Relaxed structures: CuGa2AsS2

In CuGa2AsS2, every As atom was replaced by P or Sb. Each began in the structure of CuGa2AsS2, and the atoms and the lattice relaxed within its symmetry.

CuGa2SbS2 (I-4m2), relaxed in PBEsol (VASP):
{"group": "I-4m2", "cell": {"a": 3.98, "c": 16.334}, "sites": [["Cu", "2a", 0, 0, 0], ["Ga", "4e", 0, 0, 0.3494], ["S", "4f", 0, 0.5, 0.5707], ["Sb", "2c", 0, 0.5, 0.25]]}

CuGa2SbS2 (I-4m2), held on the lattice of CuGa2AsS2, relaxed in r2SCAN (VASP):
{"group": "I-4m2", "cell": {"a": 3.844, "c": 16.233}, "sites": [["Cu", "2a", 0, 0, 0], ["Ga", "4e", 0, 0, 0.3492], ["S", "4f", 0, 0.5, 0.5721], ["Sb", "2c", 0, 0.5, 0.25]]}

CuGa2SbS2 (I-4m2), held on the lattice of CuGa2AsS2, relaxed in PBEsol (VASP):
{"group": "I-4m2", "cell": {"a": 3.833, "c": 16.127}, "sites": [["Cu", "2a", 0, 0, 0], ["Ga", "4e", 0, 0, 0.3499], ["S", "4f", 0, 0.5, 0.5708], ["Sb", "2c", 0, 0.5, 0.25]]}
